Relaxed structures from a DFT study of the asymmetric 24.7° tilt grain boundary about [110], (-6 6 5)/(-7 7 1) in CsCl-type NiAl

They can include metastable forms and reference structures, such as a clean host or a free molecule. Learned potentials proposed many of the starting structures, and made any amorphous part.

A form of the boundary (165 Al and 165 Ni atoms), relaxed in r2SCAN:
330
Lattice="4.05 0 -0.0002 2.025 20.0461 0.0063 -2.0061 4.6543 48.4409" pbc="T T T"
Al 0 0 0
Ni 2.025 8.256 0.135
Al 4.05 16.56 0.335
Ni 4.05 4.732 0.396
Al 2.025 13.033 0.594
Ni 2.025 1.232 0.714
Al 4.05 9.506 0.862
Al 2.025 5.977 1.128
Ni 2.024 17.803 1.064
Ni 4.049 14.285 1.324
Al 4.05 2.47 1.426
Ni 2.025 10.754 1.593
Al 4.049 19.032 1.784
Ni 4.05 7.225 1.86
Ni 2.025 3.706 2.131
Al 2.024 15.535 2.063
Al 4.05 11.998 2.313
Ni 2.024 20.271 2.485
Al 2.025 8.472 2.586
Ni 4.049 16.781 2.822
Al 4.05 4.941 2.861
Ni 2.024 13.242 3.042
Al 2.024 1.451 3.21
Ni 4.049 9.718 3.318
Ni 2.025 6.188 3.577
Al 2.024 18.023 3.572
Al 4.049 14.499 3.773
Ni 4.049 2.673 3.911
Al 2.025 10.964 4.042
Al 4.05 7.437 4.309
Ni 4.049 19.264 4.278
Ni 2.024 15.742 4.517
Al 2.024 3.914 4.6
Ni 4.05 12.213 4.757
Ni 2.024 8.683 5.037
Al 2.024 20.472 4.979
Ni 4.05 5.155 5.313
Al 4.049 17.02 5.305
Al 2.025 13.462 5.495
Ni 2.024 1.652 5.737
Al 4.049 9.939 5.77
Al 2.024 6.397 6.03
Ni 4.049 14.71 6.202
Ni 2.024 18.28 6.17
Al -0.001 2.905 6.363
Ni 2.024 11.203 6.493
Ni 4.05 7.654 6.753
Al 4.049 19.476 6.821
Al 2.024 15.962 6.942
Ni 2.024 4.088 7.043
Al 4.049 12.439 7.205
Ni 2.024 20.756 7.431
Al 2.024 8.926 7.493
Al 4.049 5.374 7.766
Ni 4.05 17.223 7.823
Ni 2.025 13.685 7.959
Ni 4.049 10.188 8.225
Al 2.024 1.749 8.341
Ni 2.024 6.638 8.462
Al 4.05 14.88 8.667
Al 2.023 18.571 8.665
Ni -0.001 3.065 8.79
Al 2.024 11.415 8.946
Al 4.049 7.936 9.159
Ni 2.025 16.169 9.27
Al 2.024 4.349 9.412
Ni 4.049 12.586 9.652
Ni 2.024 9.215 9.993
Ni 4.048 5.726 10.188
Al 2.024 21.018 10.157
Al 4.05 17.07 10.325
Ni 4.05 19.576 10.273
Al 2.025 14 10.369
Al 4.05 10.325 10.737
Ni 2.024 2.185 10.885
Al 2.023 7.014 10.852
Al -0.001 3.566 11.211
Ni 2.025 11.468 11.411
Ni 4.049 8.159 11.535
Al 2.024 18.638 11.471
Ni 2.024 4.865 11.651
Ni 2.024 16.268 11.87
Al 4.05 12.566 12.104
Al 4.049 15.244 12.49
Ni 2.024 13.754 12.6
Ni 4.049 17.864 12.573
Al 4.049 20.372 12.665
Al 2.024 9.135 12.807
Ni -0.001 1.813 12.854
Al 2.024 3.198 13.18
Ni 0 4.854 13.298
Al 2.025 6.367 13.481
Ni 4.048 10.351 13.577
Ni 4.049 7.725 13.793
Al 2.024 11.848 13.94
Al 2.024 17.714 14.166
Ni 4.049 13.532 14.284
Al 2.024 15.024 14.446
Ni 4.049 16.409 14.644
Ni 4.05 19.006 14.828
Al 2.024 20.382 14.786
Ni 2.024 1.645 14.927
Al -0.001 3.148 15.08
Ni 2.024 4.595 15.206
Al -0.001 6.044 15.448
Ni 2.024 7.555 15.585
Al 4.049 8.968 15.713
Ni 2.024 10.294 15.765
Al 4.049 11.723 15.904
Ni 2.024 13.162 16.082
Al 4.05 14.666 16.374
Ni 2.025 16.159 16.502
Al 4.05 17.485 16.719
Ni 2.024 18.846 16.683
Al 4.05 20.248 16.903
Ni 2.025 21.637 16.993
Al 2.025 3 17.103
Ni 0 4.41 17.248
Al 2.025 5.857 17.399
Ni 0 7.305 17.562
Al 2.025 8.732 17.721
Ni 4.051 10.159 17.851
Al 2.026 11.553 17.96
Ni 4.05 12.958 18.121
Al 2.026 14.402 18.298
Ni 4.051 15.826 18.514
Al 2.026 17.255 18.67
Ni 4.051 18.673 18.82
Al 2.026 20.054 18.894
Ni 4.051 21.462 19.043
Al 0.002 2.83 19.148
Ni 2.027 4.237 19.285
Al 0.002 5.663 19.417
Ni 2.027 7.085 19.571
Al 0.003 8.517 19.723
Ni 2.028 9.949 19.873
Al 4.053 11.356 20.015
Ni 2.028 12.767 20.169
Al 4.053 14.176 20.324
Ni 2.028 15.59 20.497
Al 4.054 17.023 20.662
Ni 2.029 18.453 20.812
Al 4.054 19.864 20.944
Ni 2.029 21.274 21.052
Al 2.029 2.642 21.184
Ni 0.004 4.053 21.309
Al 2.029 5.47 21.448
Ni 0.004 6.887 21.592
Al 2.03 8.31 21.738
Ni 0.004 9.731 21.888
Al 2.03 11.146 22.045
Ni 4.056 12.561 22.193
Al 2.031 13.975 22.354
Ni 4.055 15.389 22.507
Al 2.031 16.812 22.661
Ni 4.056 18.238 22.813
Al 2.031 19.659 22.955
Ni 4.057 21.076 23.078
Al 0.007 2.438 23.208
Ni 2.032 3.85 23.332
Al 0.007 5.266 23.471
Ni 2.032 6.686 23.616
Al 0.008 8.108 23.759
Ni 2.033 9.524 23.913
Al 0.008 10.942 24.064
Ni 2.033 12.358 24.22
Al 4.061 13.758 24.383
Ni 2.036 15.176 24.534
Al 4.061 16.593 24.688
Ni 2.036 18.014 24.831
Al 4.062 19.435 24.976
Ni 2.037 20.85 25.115
Al 4.062 22.262 25.239
Ni 0.012 3.624 25.369
Al 2.038 5.042 25.492
Ni 0.013 6.463 25.634
Al 2.038 7.888 25.786
Ni 0.014 9.312 25.94
Al 2.038 10.726 26.093
Ni 0.013 12.139 26.253
Al 2.039 13.554 26.402
Ni 4.064 14.969 26.559
Al 2.039 16.39 26.709
Ni 4.065 17.813 26.855
Al 2.04 19.23 26.999
Ni 4.065 20.647 27.138
Al 2.04 22.059 27.263
Ni 2.04 3.426 27.395
Al 0.015 4.836 27.503
Ni 2.04 6.247 27.635
Al 0.015 7.677 27.785
Ni 2.041 9.11 27.95
Al 0.016 10.525 28.123
Ni 2.041 11.933 28.278
Al 0.016 13.344 28.432
Ni 2.041 14.751 28.574
Al 4.066 16.183 28.724
Ni 2.042 17.616 28.876
Al 4.067 19.037 29.03
Ni 2.042 20.464 29.162
Al 4.067 21.871 29.299
Ni 0.018 3.238 29.404
Al 2.043 4.646 29.553
Ni 0.018 6.027 29.627
Al 2.043 7.445 29.777
Ni 0.018 8.874 29.933
Al 2.043 10.298 30.149
Ni 0.019 11.742 30.326
Al 2.043 13.147 30.487
Ni 0.018 14.541 30.596
Al 2.044 15.969 30.726
Ni 4.069 17.396 30.885
Al 2.044 18.843 31.048
Ni 4.069 20.29 31.199
Al 2.044 21.701 31.344
Ni 2.044 3.064 31.454
Al 0.019 4.452 31.544
Al 0.019 7.215 31.728
Ni 2.044 5.854 31.764
Ni 2.044 8.541 31.945
Al 0.019 10.034 32.073
Ni 2.045 11.539 32.365
Al 0.02 12.978 32.543
Ni 2.045 14.407 32.682
Al 0.02 15.732 32.734
Ni 2.045 17.145 32.862
Al 4.07 18.657 32.999
Ni 2.045 20.105 33.241
Al 4.07 21.552 33.367
Ni 2.045 23.055 33.52
Ni 0.019 5.695 33.619
Al 2.045 4.319 33.661
Ni 0.02 8.291 33.803
Al 2.045 9.676 34.001
Ni 0.02 11.169 34.163
Al 2.045 6.986 34.281
Al 2.045 12.852 34.507
Ni 0.02 16.975 34.654
Ni 0.02 14.35 34.87
Al 2.044 18.333 34.966
Ni 4.069 19.847 35.149
Al 2.044 21.503 35.267
Al 2.045 15.566 35.64
Ni 4.07 22.888 35.593
Al 0.02 4.329 35.782
Ni 2.045 10.946 35.847
Ni 0.02 6.836 35.874
Al 0.02 9.457 35.957
Al 0.019 12.134 36.343
Ni 2.045 8.432 36.577
Ni 2.045 19.835 36.796
Ni 0.02 16.542 36.912
Al 2.045 6.062 36.976
Ni 2.044 13.232 37.036
Al 4.07 21.134 37.236
Al 2.045 17.687 37.595
Ni 2.045 22.515 37.562
Al 0.019 14.376 37.71
Al 0.019 7.631 38.122
Al 2.044 10.7 38.078
Ni 0.019 5.125 38.174
Al 2.045 3.682 38.29
Ni 0.021 18.975 38.259
Ni 2.045 15.485 38.454
Ni 0.019 12.115 38.795
Al 2.045 20.351 39.035
Ni 2.044 8.532 39.177
Al 0.02 16.764 39.288
Al 2.045 13.285 39.501
Ni 4.07 21.635 39.657
Al 2.045 6.129 39.782
Al 0.019 9.82 39.78
Ni 2.045 18.062 39.985
Al 2.045 22.951 40.106
Ni 0.019 14.513 40.222
Ni 2.044 11.016 40.488
Ni 0.019 7.478 40.624
Al 0.02 19.326 40.681
Ni 2.045 3.945 41.016
Al 2.044 15.774 40.954
Al 0.02 12.262 41.242
Ni 2.045 20.612 41.404
Al 2.045 8.739 41.505
Al 0.02 5.224 41.626
Ni 0.019 17.046 41.693
Ni 2.045 13.497 41.954
Al 4.07 21.795 42.084
Ni 0.02 9.99 42.245
Ni 2.045 6.421 42.277
Al 2.044 18.303 42.417
Al 0.02 14.761 42.677
Ni 2.045 23.049 42.71
Al 2.044 11.238 42.952
Al 0.02 7.68 43.142
Ni 0.019 19.546 43.134
Ni 2.044 16.017 43.41
Al 2.045 4.228 43.468
Ni 0.019 12.487 43.69
Al 2.045 20.787 43.847
Ni 2.045 8.958 43.93
Al 0.019 17.264 44.138
Ni 0.02 5.437 44.169
Al 2.044 13.736 44.405
Ni 0.02 22.027 44.536
Al 0.02 10.202 44.674
Al 2.045 6.678 44.875
Ni 2.044 18.512 44.87
Ni 0.019 14.983 45.129
Al 2.045 23.25 45.237
Ni 2.044 11.458 45.405
Ni 0.02 7.92 45.625
Al 0.019 19.759 45.585
Al 2.044 16.229 45.861
Ni 2.045 4.43 45.962
Al 0.019 12.702 46.134
Ni 2.044 20.995 46.316
Al 2.045 9.165 46.384
Ni 0.019 17.475 46.587
Al 0.02 5.669 46.663
Ni 2.044 13.947 46.854
Al 0.019 22.231 47.021
Ni 0.02 10.415 47.123
Al 2.044 18.723 47.319
Ni 2.044 6.897 47.383
Al 0.019 15.194 47.585
Ni 2.044 23.469 47.733
Al 2.044 11.667 47.853
Al 0.019 8.14 48.112
Ni 0.019 19.968 48.051
Ni 2.044 16.444 48.312
